Relaxed point defects in ZrCaCu2O4 (Pbcm)

Each is one defect in a periodic cell, named by the atoms that it adds and removes. Nearby atoms may have rearranged, and its site needn't be the most stable one. Unless it was free, the lattice is the bulk crystal's, which may come from another functional.

One Zr vacancy (Ca16Cu32O64Zr15, charge -3, atomic moments summing to 0.9 μB), loosely relaxed in r2SCAN:
127
Lattice="-6.8973 0 11.449 -6.8973 0 -11.449 -6.8973 -11.6773 0" pbc="T T T"
Ca -11.26 -7.395 -11.384
Cu -11.503 -5.297 -8.58
Cu -9.233 -2.354 -8.599
Cu -14.629 -11.405 -8.514
Cu -13.13 -8.075 -8.507
O -9.31 -8.152 -6.753
O -7.628 -5.438 -6.75
O -11.411 -5.25 -6.767
O -6.167 -2.513 -6.754
O -9.313 -2.344 -6.784
O -14.51 -11.241 -6.703
O -11.43 -11.069 -6.734
O -13.065 -8.363 -6.7
Zr -7.785 -1.458 -5.771
Ca -9.509 -10.213 -5.724
Ca -11.203 -7.297 -5.706
Zr -7.787 -7.299 -5.688
Ca -9.506 -4.378 -5.727
Ca -4.308 -1.462 -5.718
Zr -12.928 -10.21 -5.645
O -14.561 -9.156 -4.681
O -9.313 -6.414 -4.671
O -13.09 -6.237 -4.695
O -11.41 -3.507 -4.682
O -7.63 -3.318 -4.701
O -9.311 -0.602 -4.712
O -6.176 -0.429 -4.68
O -11.37 -9.335 -4.649
Cu -14.508 -9.16 -2.855
Cu -7.732 -9.034 -2.937
Cu -9.238 -6.402 -2.855
Cu -13.16 -6.246 -2.867
Cu -6.262 -6.222 -2.868
Cu -11.504 -3.466 -2.869
Cu -4.561 -3.491 -2.864
Cu -7.545 -3.308 -2.866
Cu -9.207 -0.581 -2.911
Cu -2.388 -0.636 -2.87
Cu -6.204 -0.444 -2.854
Cu -11.375 -9.336 -2.847
O -17.846 -9.164 -1.236
O -7.857 -8.944 -1.17
O -13.146 -0.831 -1.181
O -11.34 -9.359 -1.053
O -16.2 -6.468 -1.059
O -9.337 -6.319 -1.057
O -6.175 -6.193 -1.056
O -11.397 -3.515 -1.069
O -4.516 -3.513 -1.066
O -9.243 -0.604 -1.115
O -2.444 -0.62 -1.079
O -14.45 -9.163 -1.036
O -13.065 -6.262 -1.048
O -14.557 -3.45 -1.035
O -7.612 -3.287 -1.045
O -6.136 -0.399 -1.035
Ca -11.259 -1.357 -0.071
Ca -16.365 -10.219 -0.002
Zr -12.85 -10.218 0.001
Ca -9.346 -10.218 -0.001
Zr -14.672 -7.304 -0.014
Ca -11.159 -7.276 -0.031
Zr -7.753 -7.346 -0.011
Zr -12.934 -4.36 -0.03
Zr -6.038 -4.398 0.029
Ca -2.62 -4.413 -0.015
Ca -9.517 -4.345 0.013
Ca -4.262 -1.479 0.026
Zr -7.774 -1.45 0.006
Zr -0.857 -1.41 0.007
O -14.451 -11.272 1.035
O -13.035 -8.355 1.03
O -14.509 -5.47 1.044
O -7.66 -5.308 1.035
O -6.169 -2.494 1.042
O -11.34 -11.076 1.053
O -16.144 -8.154 1.098
O -9.341 -8.136 1.076
O -11.414 -5.244 1.067
O -4.499 -5.24 1.069
O -13.073 -2.563 1.053
O -2.442 -2.437 1.052
O -9.301 -2.286 1.051
O -7.855 -11.49 1.167
O -17.847 -11.268 1.232
O -6.247 -7.929 1.175
Cu -11.374 -11.098 2.848
Cu -13.108 -8.302 2.849
Cu -14.506 -11.276 2.855
Cu -18.133 -11.154 2.928
Cu -16.111 -8.174 2.892
Cu -9.286 -8.116 2.868
Cu -14.438 -5.45 2.865
Cu -7.544 -5.423 2.853
Cu -11.458 -5.267 2.865
Cu -13.162 -2.527 2.866
Cu -6.262 -2.51 2.861
Cu -9.278 -2.269 2.854
O -11.372 -11.097 4.648
O -14.56 -11.28 4.679
O -13.072 -8.325 4.675
O -9.324 -8.163 4.678
O -7.642 -5.428 4.692
O -11.399 -5.241 4.676
O -6.193 -2.52 4.69
O -9.31 -2.315 4.667
Zr -12.929 -10.22 5.643
Ca -9.509 -10.219 5.717
Ca -11.208 -7.295 5.719
Zr -7.787 -7.295 5.693
Zr -12.928 -4.377 5.724
Ca -9.506 -4.377 5.722
Zr -6.038 -4.377 5.724
Ca -4.307 -1.462 5.699
Zr -7.787 -1.464 5.752
O -11.429 -9.367 6.733
O -14.514 -9.191 6.7
O -6.167 -0.391 6.695
O -9.309 -6.44 6.775
O -13.067 -6.241 6.751
O -11.398 -3.516 6.774
O -7.643 -3.331 6.756
O -9.321 -0.591 6.768
Cu -11.232 -9.282 8.518
Cu -6.234 -0.683 8.502
Cu -9.28 -6.486 8.587
Cu -7.547 -3.342 8.595

One interstitial O atom (Ca16Cu32O65Zr16, charge -2), loosely relaxed in r2SCAN:
129
Lattice="-6.8973 0 11.449 -6.8973 0 -11.449 -6.8973 -11.6773 0" pbc="T T T"
Zr -12.925 -10.219 -11.434
Cu -14.401 -11.385 -8.598
Cu -13.114 -8.272 -8.59
Cu -11.437 -5.221 -8.594
Cu -9.287 -2.266 -8.588
O -14.524 -11.254 -6.762
O -11.402 -11.105 -6.785
O -13.054 -8.327 -6.766
O -9.29 -8.164 -6.775
O -7.761 -5.484 -6.757
O -11.421 -5.201 -6.77
O -9.321 -2.31 -6.773
O -6.136 -2.29 -6.757
Zr -12.927 -10.22 -5.756
Ca -11.188 -7.291 -5.745
Zr -7.764 -7.283 -5.68
Ca -9.496 -4.374 -5.68
Ca -11.192 -1.473 -5.68
Zr -7.77 -1.477 -5.705
Zr -12.911 -4.384 -5.633
Ca -4.302 -1.456 -5.637
O -7.573 -3.355 -4.813
O -11.388 -9.354 -4.689
O -14.522 -9.156 -4.7
O -9.341 -6.449 -4.661
O -9.307 -0.565 -4.662
O -6.186 -0.353 -4.673
O -13.077 -6.24 -4.633
O -11.409 -3.526 -4.543
Cu -6.226 -6.103 -2.974
Cu -4.686 -3.604 -3.027
Cu -7.487 -3.396 -2.972
Cu -11.435 -9.407 -2.882
Cu -14.473 -9.24 -2.87
Cu -7.574 -9.233 -2.864
Cu -9.23 -6.421 -2.873
Cu -9.206 -0.512 -2.864
Cu -2.327 -0.516 -2.866
Cu -6.238 -0.345 -2.858
Cu -13.125 -6.104 -2.779
Cu -11.59 -3.603 -2.709
O -4.511 -3.527 -1.196
O -18.286 -9.356 -1.059
O -11.396 -9.415 -1.076
O -16.244 -6.45 -1.08
O -9.252 -6.442 -1.085
O -6.179 -6.239 -1.118
O -7.611 -3.3 -1.12
O -9.265 -0.579 -1.064
O -2.418 -0.564 -1.07
O -13.089 -0.346 -1.079
O -14.524 -9.204 -1.044
O -7.625 -9.155 -1.036
O -6.171 -0.412 -1.036
O -13.08 -6.178 -0.934
O -11.523 -3.583 -0.882
O -14.477 -3.353 -0.933
Zr -14.663 -7.285 -0.069
Ca -11.199 -7.304 -0.136
Ca -9.508 -4.374 -0.085
Zr -6.015 -4.387 -0.107
Ca -11.203 -1.457 -0.112
Ca -4.297 -1.475 -0.057
Ca -16.403 -10.216 0.031
Zr -12.92 -10.224 0.015
Ca -9.495 -10.217 0.028
Ca -18.087 -7.296 0.002
Zr -7.772 -7.291 0.019
Zr -7.768 -1.48 0
Zr -12.889 -4.366 0.606
O -14.525 -11.292 1.033
O -7.629 -11.25 1.016
O -18.302 -11.105 1.047
O -13.067 -8.366 1.019
O -6.157 -8.327 1.033
O -16.188 -8.163 1.044
O -9.31 -8.143 1.038
O -14.672 -5.496 1.013
O -11.175 -5.408 1.039
O -7.603 -5.419 1.007
O -4.526 -5.205 1.03
O -6.163 -2.542 1.008
O -13.035 -2.268 1.013
O -9.299 -2.33 1.041
O -2.423 -2.307 1.043
O -11.4 -11.119 1.054
O -12.952 -4.281 2.813
Cu -14.465 -11.328 2.856
Cu -18.437 -11.235 2.856
Cu -11.481 -11.167 2.857
Cu -13.133 -8.304 2.856
Cu -16.084 -8.091 2.86
Cu -9.306 -7.969 2.854
Cu -14.677 -5.66 2.855
Cu -11.016 -5.561 2.851
Cu -7.648 -5.46 2.855
Cu -6.201 -2.51 2.855
Cu -9.235 -2.338 2.858
Cu -13.115 -2.11 2.854
O -14.526 -11.289 4.678
O -11.398 -11.118 4.66
O -13.065 -8.362 4.692
O -9.307 -8.147 4.668
O -11.188 -5.392 4.659
O -7.604 -5.419 4.702
O -6.162 -2.538 4.701
O -9.3 -2.332 4.673
Zr -12.888 -4.367 5.135
Ca -16.4 -10.219 5.681
Zr -12.92 -10.221 5.694
Ca -9.489 -10.22 5.679
Zr -7.774 -7.291 5.69
Zr -7.772 -1.477 5.708
Ca -11.192 -7.303 5.826
Ca -9.505 -4.376 5.786
O -13.073 -6.165 6.628
O -11.525 -3.586 6.595
O -6.172 -0.41 6.736
O -11.392 -9.408 6.777
O -14.521 -9.195 6.758
O -9.258 -6.44 6.791
O -7.614 -3.3 6.823
O -9.269 -0.581 6.781
Cu -11.427 -9.402 8.583
Cu -9.237 -6.417 8.582
Cu -6.249 -0.338 8.556
Cu -7.493 -3.394 8.675
Ca -9.496 -4.372 11.387
Zr -7.77 -1.482 11.409

One interstitial O atom (Ca16Cu32O65Zr16, charge -1, atomic moments summing to 1 μB), loosely relaxed in r2SCAN:
129
Lattice="-6.8973 0 11.449 -6.8973 0 -11.449 -6.8973 -11.6773 0" pbc="T T T"
Cu -14.421 -11.368 -8.598
Cu -13.121 -8.281 -8.589
Cu -11.458 -5.243 -8.594
Cu -9.278 -2.267 -8.588
O -14.516 -11.282 -6.77
O -11.403 -11.105 -6.788
O -13.058 -8.335 -6.767
O -9.281 -8.155 -6.776
O -7.731 -5.491 -6.754
O -11.419 -5.217 -6.777
O -9.292 -2.307 -6.776
O -6.14 -2.308 -6.758
Zr -12.924 -10.214 -5.748
Ca -11.189 -7.294 -5.744
Zr -7.767 -7.288 -5.664
Zr -12.914 -4.389 -5.651
Ca -9.498 -4.382 -5.705
Ca -11.194 -1.47 -5.712
Zr -7.774 -1.473 -5.668
Ca -4.294 -1.451 -5.635
O -7.569 -3.366 -4.792
O -11.387 -9.361 -4.69
O -14.524 -9.163 -4.704
O -9.341 -6.442 -4.656
O -9.319 -0.565 -4.665
O -6.185 -0.357 -4.673
O -13.076 -6.245 -4.639
O -11.396 -3.52 -4.592
Cu -4.656 -3.581 -2.983
Cu -7.507 -3.39 -2.95
Cu -11.435 -9.405 -2.882
Cu -14.475 -9.234 -2.873
Cu -7.574 -9.23 -2.868
Cu -9.234 -6.42 -2.865
Cu -6.228 -6.125 -2.944
Cu -9.214 -0.525 -2.867
Cu -2.325 -0.526 -2.866
Cu -6.243 -0.359 -2.856
Cu -13.127 -6.123 -2.79
Cu -11.56 -3.581 -2.769
O -4.5 -3.522 -1.159
O -18.283 -9.361 -1.06
O -11.395 -9.409 -1.076
O -16.242 -6.443 -1.075
O -9.258 -6.441 -1.074
O -6.177 -6.245 -1.096
O -7.616 -3.307 -1.106
O -9.262 -0.577 -1.067
O -2.428 -0.563 -1.07
O -13.086 -0.353 -1.088
O -14.522 -9.2 -1.046
O -7.626 -9.162 -1.038
O -13.078 -6.167 -0.952
O -14.468 -3.368 -0.95
O -6.169 -0.414 -1.033
O -11.513 -3.575 -0.944
Zr -14.665 -7.291 -0.076
Ca -11.199 -7.308 -0.122
Ca -9.506 -4.374 -0.072
Zr -6.017 -4.385 -0.089
Ca -11.191 -1.45 -0.119
Zr -19.819 -10.214 0.001
Ca -16.397 -10.216 0.032
Zr -12.917 -10.223 0.016
Ca -9.495 -10.214 0.027
Ca -18.087 -7.301 0.007
Zr -7.773 -7.293 0.019
Zr -7.768 -1.477 0.004
Ca -4.3 -1.474 -0.03
Zr -12.903 -4.363 0.449
O -14.522 -11.287 1.033
O -7.619 -11.281 1.022
O -13.067 -8.358 1.018
O -6.161 -8.34 1.035
O -16.178 -8.156 1.048
O -9.313 -8.146 1.046
O -14.636 -5.495 1.012
O -11.231 -5.382 1.03
O -7.611 -5.421 1.015
O -4.523 -5.217 1.037
O -6.167 -2.541 1.016
O -13.034 -2.296 0.999
O -9.307 -2.329 1.044
O -2.394 -2.302 1.045
O -18.303 -11.106 1.05
O -11.392 -11.106 1.054
O -12.973 -4.201 2.824
Cu -13.089 -2.225 2.844
Cu -14.454 -11.312 2.855
Cu -18.402 -11.18 2.857
Cu -11.463 -11.132 2.856
Cu -13.122 -8.289 2.858
Cu -16.086 -8.099 2.862
Cu -9.31 -8.042 2.859
Cu -14.578 -5.628 2.854
Cu -11.218 -5.504 2.853
Cu -7.607 -5.436 2.857
Cu -6.216 -2.522 2.857
Cu -9.236 -2.336 2.86
O -14.524 -11.286 4.675
O -11.389 -11.105 4.656
O -13.066 -8.352 4.695
O -9.313 -8.146 4.669
O -11.238 -5.377 4.673
O -7.612 -5.421 4.697
O -6.168 -2.542 4.697
O -9.308 -2.334 4.674
Zr -12.901 -4.365 5.267
Ca -16.394 -10.22 5.678
Zr -12.917 -10.22 5.686
Ca -9.491 -10.218 5.679
Zr -7.774 -7.29 5.695
Zr -7.772 -1.474 5.703
Ca -11.196 -7.304 5.825
Ca -9.506 -4.381 5.777
O -11.512 -3.575 6.643
O -13.076 -6.162 6.665
O -6.169 -0.413 6.723
O -11.393 -9.406 6.775
O -14.52 -9.197 6.754
O -9.261 -6.441 6.792
O -7.618 -3.307 6.811
O -9.268 -0.58 6.78
Cu -6.25 -0.356 8.543
Cu -11.429 -9.399 8.58
Cu -9.238 -6.419 8.585
Cu -7.508 -3.393 8.658
Ca -9.498 -4.377 11.413
Zr -7.775 -1.475 11.368

One interstitial Ca atom (Ca17Cu32O64Zr16, charge +2), loosely relaxed in r2SCAN:
129
Lattice="-6.8973 0 11.449 -6.8973 0 -11.449 -6.8973 -11.6773 0" pbc="T T T"
Cu -14.461 -11.328 -8.598
Cu -13.092 -8.311 -8.598
Cu -11.46 -5.263 -8.595
Cu -9.248 -2.286 -8.599
Cu -6.672 -2.116 -8.626
O -6.087 -2.51 -6.869
O -14.522 -11.262 -6.779
O -11.405 -11.109 -6.793
O -13.063 -8.342 -6.775
O -9.29 -8.152 -6.796
O -7.611 -5.432 -6.781
O -11.401 -5.238 -6.792
O -9.299 -2.311 -6.8
Ca -9.499 -10.21 -5.751
Ca -9.499 -4.373 -5.756
Zr -7.773 -1.441 -5.751
Zr -12.912 -10.198 -5.739
Ca -11.186 -7.29 -5.73
Zr -7.777 -7.298 -5.737
Zr -12.913 -4.384 -5.728
Ca -11.193 -1.454 -5.718
Ca -4.306 -1.421 -5.601
O -11.389 -9.355 -4.681
O -14.524 -9.155 -4.712
O -9.282 -6.417 -4.685
O -13.077 -6.238 -4.706
O -11.388 -3.514 -4.684
O -7.592 -3.31 -4.733
O -9.274 -0.592 -4.686
O -6.194 -0.39 -4.701
Cu -11.456 -9.339 -2.872
Cu -14.45 -9.178 -2.879
Cu -7.548 -9.177 -2.873
Cu -9.232 -6.424 -2.88
Cu -13.101 -6.235 -2.876
Cu -6.215 -6.225 -2.892
Cu -11.469 -3.538 -2.883
Cu -4.567 -3.528 -2.876
Cu -7.532 -3.312 -2.888
Cu -9.196 -0.584 -2.877
Cu -2.297 -0.595 -2.879
Cu -6.271 -0.411 -2.872
O -18.283 -9.367 -1.062
O -11.387 -9.351 -1.068
O -9.298 -6.458 -1.078
O -16.18 -6.426 -1.066
O -6.181 -6.246 -1.06
O -11.393 -3.55 -1.077
O -4.489 -3.522 -1.074
O -7.618 -3.3 -1.052
O -9.257 -0.608 -1.067
O -2.381 -0.602 -1.072
O -13.093 -0.398 -1.067
O -14.516 -9.168 -1.047
O -7.623 -9.167 -1.042
O -13.036 -6.241 -1.041
O -14.493 -3.317 -1.03
O -6.198 -0.427 -1.042
Ca -11.198 -1.429 -0.186
Ca -9.466 -4.395 -0.134
Zr -19.81 -10.213 -0.014
Ca -16.394 -10.221 -0.002
Zr -12.909 -10.23 -0.042
Ca -9.501 -10.218 -0.011
Zr -14.672 -7.31 -0.023
Ca -11.188 -7.298 -0.032
Zr -7.773 -7.309 -0.005
Zr -12.93 -4.392 -0.043
Zr -6.013 -4.395 -0.031
Ca -2.604 -4.382 -0.004
Zr -7.775 -1.467 0.031
Ca -4.298 -1.462 -0.041
Zr -0.879 -1.447 -0.014
O -14.524 -11.273 1.034
O -7.625 -11.274 1.029
O -18.303 -11.128 1.038
O -11.407 -11.09 1.046
O -13.053 -8.359 1.028
O -6.164 -8.354 1.024
O -16.188 -8.158 1.046
O -14.508 -5.442 1.022
O -7.636 -5.429 1.016
O -4.506 -5.247 1.047
O -6.162 -2.525 1.029
O -2.4 -2.32 1.048
O -9.317 -8.149 1.05
O -12.973 -2.525 1.076
O -9.384 -2.372 1.109
O -11.389 -5.129 1.18
Cu -18.367 -11.156 2.849
Cu -11.771 -6.067 2.839
Cu -14.456 -5.53 2.847
Cu -7.561 -5.441 2.848
Ca -11.111 -3.389 2.82
Cu -8.737 -2.003 2.833
Cu -14.479 -11.336 2.852
Cu -11.444 -11.112 2.854
Cu -13.03 -8.257 2.852
Cu -16.146 -8.138 2.851
Cu -9.375 -8.094 2.854
Cu -6.197 -2.497 2.852
O -11.388 -5.111 4.481
O -9.385 -2.361 4.559
O -14.526 -11.259 4.666
O -11.406 -11.079 4.658
O -13.047 -8.345 4.673
O -9.323 -8.137 4.654
O -7.638 -5.418 4.677
O -6.163 -2.514 4.671
Zr -12.909 -10.216 5.736
Ca -9.502 -10.206 5.7
Ca -11.186 -7.282 5.73
Zr -7.776 -7.297 5.696
Zr -12.927 -4.371 5.712
Zr -7.783 -1.46 5.653
Ca -9.477 -4.385 5.805
O -14.515 -9.155 6.743
O -13.038 -6.22 6.72
O -7.628 -3.293 6.739
O -6.202 -0.419 6.721
O -11.389 -9.339 6.773
O -9.296 -6.44 6.776
O -11.395 -3.533 6.763
O -9.265 -0.605 6.757
Cu -11.454 -9.339 8.581
Cu -9.237 -6.42 8.581
Cu -7.54 -3.308 8.577
Cu -6.275 -0.41 8.552
Ca -11.189 -7.296 11.418

One interstitial Ca atom (Ca17Cu32O64Zr16, charge +1, atomic moments summing to 0.8 μB), loosely relaxed in r2SCAN:
129
Lattice="-6.8973 0 11.449 -6.8973 0 -11.449 -6.8973 -11.6773 0" pbc="T T T"
Cu -14.465 -11.354 -8.601
Cu -13.09 -8.323 -8.592
Cu -11.455 -5.271 -8.6
Cu -9.219 -2.263 -8.604
Cu -6.571 -2.208 -8.615
O -14.527 -11.283 -6.774
O -11.403 -11.11 -6.792
O -13.063 -8.349 -6.769
O -9.297 -8.159 -6.786
O -7.627 -5.434 -6.777
O -11.405 -5.249 -6.797
O -6.124 -2.511 -6.826
O -9.293 -2.295 -6.795
Ca -9.505 -4.376 -5.764
Zr -12.918 -10.217 -5.743
Ca -9.495 -10.222 -5.717
Ca -11.193 -7.288 -5.722
Zr -7.776 -7.306 -5.731
Zr -12.92 -4.377 -5.726
Zr -6.045 -4.379 -5.74
Ca -11.196 -1.452 -5.681
Zr -7.777 -1.446 -5.709
Ca -4.302 -1.439 -5.622
O -11.401 -9.361 -4.683
O -14.525 -9.164 -4.716
O -9.285 -6.418 -4.68
O -13.082 -6.247 -4.694
O -11.378 -3.536 -4.676
O -7.606 -3.32 -4.705
O -6.185 -0.392 -4.68
O -9.272 -0.598 -4.627
Cu -11.453 -9.33 -2.876
Cu -14.449 -9.16 -2.885
Cu -7.536 -9.158 -2.861
Cu -9.23 -6.427 -2.875
Cu -13.098 -6.244 -2.865
Cu -6.212 -6.246 -2.881
Cu -11.479 -3.552 -2.88
Cu -4.58 -3.552 -2.878
Cu -7.566 -3.252 -2.857
Cu -2.274 -0.624 -2.948
Cu -9.161 -0.631 -2.808
Cu -6.281 -0.414 -2.846
O -18.295 -9.36 -1.069
O -11.373 -9.333 -1.075
O -14.511 -9.136 -1.058
O -9.295 -6.464 -1.075
O -16.184 -6.421 -1.054
O -6.186 -6.252 -1.05
O -11.414 -3.547 -1.079
O -4.473 -3.54 -1.084
O -14.501 -3.324 -1.083
O -2.378 -0.589 -1.13
O -13.089 -0.38 -1.101
O -7.625 -9.162 -1.032
O -13.048 -6.232 -1.03
O -7.625 -3.268 -1.012
O -9.237 -0.646 -0.993
O -6.22 -0.427 -1.01
Ca -9.475 -4.383 -0.165
Ca -11.204 -1.441 -0.16
Zr -12.912 -10.228 -0.052
Ca -4.298 -1.457 -0.089
Zr -19.814 -10.215 -0.011
Ca -16.395 -10.216 -0.034
Ca -9.503 -10.213 -0.013
Zr -14.674 -7.31 -0.007
Ca -11.189 -7.287 -0.026
Zr -7.774 -7.303 0.014
Zr -12.941 -4.378 -0.033
Zr -6.019 -4.374 -0.04
Ca -2.606 -4.373 0.008
Zr -7.791 -1.465 0.223
O -7.626 -11.295 1.015
O -14.523 -11.159 1.002
O -18.306 -11.122 1.037
O -11.402 -11.091 1.038
O -6.168 -8.356 1.031
O -13.049 -8.342 1.03
O -14.519 -5.428 1.028
O -7.642 -5.423 1.017
O -4.513 -5.246 1.043
O -13.023 -2.508 1.045
O -6.082 -2.531 1
O -2.385 -2.289 1.032
O -16.192 -8.158 1.052
O -9.32 -8.152 1.057
O -11.401 -5.145 1.177
O -9.481 -2.454 1.168
Cu -14.423 -11.377 2.838
Cu -18.377 -11.15 2.849
Cu -11.455 -11.115 2.85
Cu -11.828 -6.054 2.841
Cu -7.577 -5.474 2.849
Ca -10.915 -3.432 2.831
Cu -6.218 -2.347 2.836
Cu -8.61 -1.864 2.828
Cu -13.03 -8.272 2.856
Cu -16.148 -8.139 2.859
Cu -9.373 -8.105 2.859
Cu -14.466 -5.506 2.853
O -11.4 -5.141 4.501
O -9.484 -2.454 4.491
O -14.526 -11.149 4.671
O -11.396 -11.084 4.658
O -13.047 -8.338 4.677
O -9.323 -8.152 4.659
O -7.642 -5.431 4.676
O -6.079 -2.534 4.671
Zr -7.795 -1.46 5.436
Zr -12.915 -10.232 5.742
Ca -9.502 -10.218 5.716
Ca -11.189 -7.281 5.728
Zr -7.776 -7.298 5.699
Ca -9.475 -4.385 5.834
O -13.045 -6.222 6.731
O -7.63 -3.262 6.67
O -9.235 -0.656 6.682
O -6.23 -0.437 6.678
O -11.381 -9.335 6.772
O -14.51 -9.14 6.761
O -9.297 -6.453 6.787
O -11.417 -3.546 6.764
Cu -7.544 -3.26 8.512
Cu -6.309 -0.422 8.509
Cu -11.454 -9.329 8.576
Cu -9.237 -6.42 8.592
Ca -11.195 -7.297 11.429
Zr -7.774 -1.451 11.376

One interstitial Cu atom (Ca16Cu33O64Zr16, charge +1), relaxed in r2SCAN:
129
Lattice="-6.8973 0 11.449 -6.8973 0 -11.449 -6.8973 -11.6773 0" pbc="T T T"
Zr -12.92 -10.201 -11.414
Cu -14.465 -11.317 -8.575
Cu -13.115 -8.318 -8.579
Cu -11.455 -5.269 -8.589
Cu -9.202 -2.306 -8.583
O -11.408 -11.09 -6.789
O -13.068 -8.354 -6.753
O -9.297 -8.166 -6.775
O -7.617 -5.445 -6.765
O -11.39 -5.265 -6.79
O -6.192 -2.516 -6.756
O -9.283 -2.313 -6.782
O -14.523 -11.285 -6.748
Zr -12.915 -10.22 -5.72
Ca -9.501 -10.225 -5.733
Ca -11.194 -7.303 -5.708
Zr -7.776 -7.304 -5.718
Ca -9.495 -4.384 -5.749
Ca -11.189 -1.456 -5.741
Zr -7.777 -1.459 -5.69
O -11.392 -9.363 -4.664
O -14.524 -9.167 -4.685
O -9.295 -6.429 -4.669
O -13.067 -6.236 -4.688
O -11.389 -3.517 -4.718
O -7.624 -3.34 -4.686
O -9.311 -0.591 -4.66
O -6.165 -0.409 -4.682
Cu -11.453 -9.334 -2.859
Cu -14.466 -9.175 -2.856
Cu -7.56 -9.171 -2.856
Cu -9.238 -6.438 -2.866
Cu -13.099 -6.247 -2.862
Cu -6.265 -6.244 -2.855
Cu -11.469 -3.549 -2.925
Cu -4.556 -3.502 -2.866
Cu -7.534 -3.317 -2.862
Cu -9.208 -0.565 -2.862
Cu -2.34 -0.577 -2.854
Cu -6.254 -0.42 -2.856
O -11.396 -9.342 -1.052
O -9.304 -6.471 -1.063
O -11.394 -3.531 -1.12
O -4.496 -3.513 -1.056
O -9.242 -0.573 -1.058
O -18.294 -9.369 -1.043
O -14.529 -9.159 -1.024
O -7.619 -9.157 -1.023
O -16.171 -6.423 -1.049
O -13.045 -6.262 -1.03
O -6.184 -6.236 -1.028
O -14.511 -3.309 -1.024
O -7.611 -3.286 -1.033
O -2.394 -0.601 -1.044
O -13.124 -0.367 -1.049
O -6.195 -0.422 -1.02
Ca -11.212 -1.394 -0.263
Zr -12.943 -4.397 -0.101
Ca -9.464 -4.393 -0.149
Ca -16.399 -10.214 0.036
Zr -12.917 -10.213 -0.014
Ca -9.502 -10.208 -0.002
Zr -14.678 -7.31 0.028
Ca -11.184 -7.299 0.03
Zr -7.778 -7.302 0.021
Zr -6.016 -4.379 -0.001
Ca -2.606 -4.377 0.015
Ca -4.301 -1.463 0.004
Zr -7.765 -1.446 0.044
Zr -0.886 -1.432 0.027
O -18.303 -11.143 1.041
O -13.06 -8.355 1.04
O -6.158 -8.335 1.043
O -14.488 -5.422 1.03
O -7.65 -5.411 1.023
O -12.994 -2.507 1.032
O -6.181 -2.513 1.049
O -14.523 -11.27 1.051
O -7.637 -11.267 1.05
O -11.403 -11.082 1.051
O -16.209 -8.154 1.066
O -9.3 -8.164 1.072
O -11.371 -5.174 1.059
O -4.503 -5.244 1.055
O -9.405 -2.345 1.061
O -2.398 -2.324 1.064
Cu -11.11 -3.147 2
Cu -14.466 -11.317 2.874
Cu -18.386 -11.168 2.854
Cu -11.452 -11.101 2.858
Cu -13.092 -8.326 2.867
Cu -16.137 -8.165 2.871
Cu -9.249 -8.151 2.875
Cu -14.469 -5.478 2.859
Cu -11.422 -5.354 2.871
Cu -7.606 -5.43 2.855
Cu -6.267 -2.502 2.87
Cu -13.221 -2.417 2.87
Cu -9.106 -2.244 2.876
O -14.516 -11.286 4.701
O -11.393 -11.079 4.66
O -13.057 -8.345 4.694
O -9.302 -8.153 4.679
O -7.632 -5.44 4.682
O -11.403 -5.279 4.671
O -6.181 -2.508 4.692
O -9.255 -2.302 4.673
Zr -12.912 -10.21 5.714
Ca -9.502 -10.217 5.722
Zr -7.773 -7.3 5.736
Zr -12.923 -4.389 5.737
Ca -9.494 -4.379 5.709
Zr -6.021 -4.389 5.691
Ca -11.191 -1.462 5.71
Ca -11.191 -7.306 5.774
Zr -7.761 -1.456 5.789
O -11.397 -9.369 6.793
O -14.52 -9.167 6.762
O -9.29 -6.421 6.791
O -13.077 -6.239 6.771
O -11.391 -3.518 6.773
O -7.616 -3.341 6.767
O -9.313 -0.59 6.793
O -6.153 -0.401 6.762
Cu -11.456 -9.349 8.596
Cu -9.232 -6.412 8.592
Cu -7.531 -3.335 8.59
Cu -6.271 -0.385 8.58
Ca -11.19 -7.291 11.421
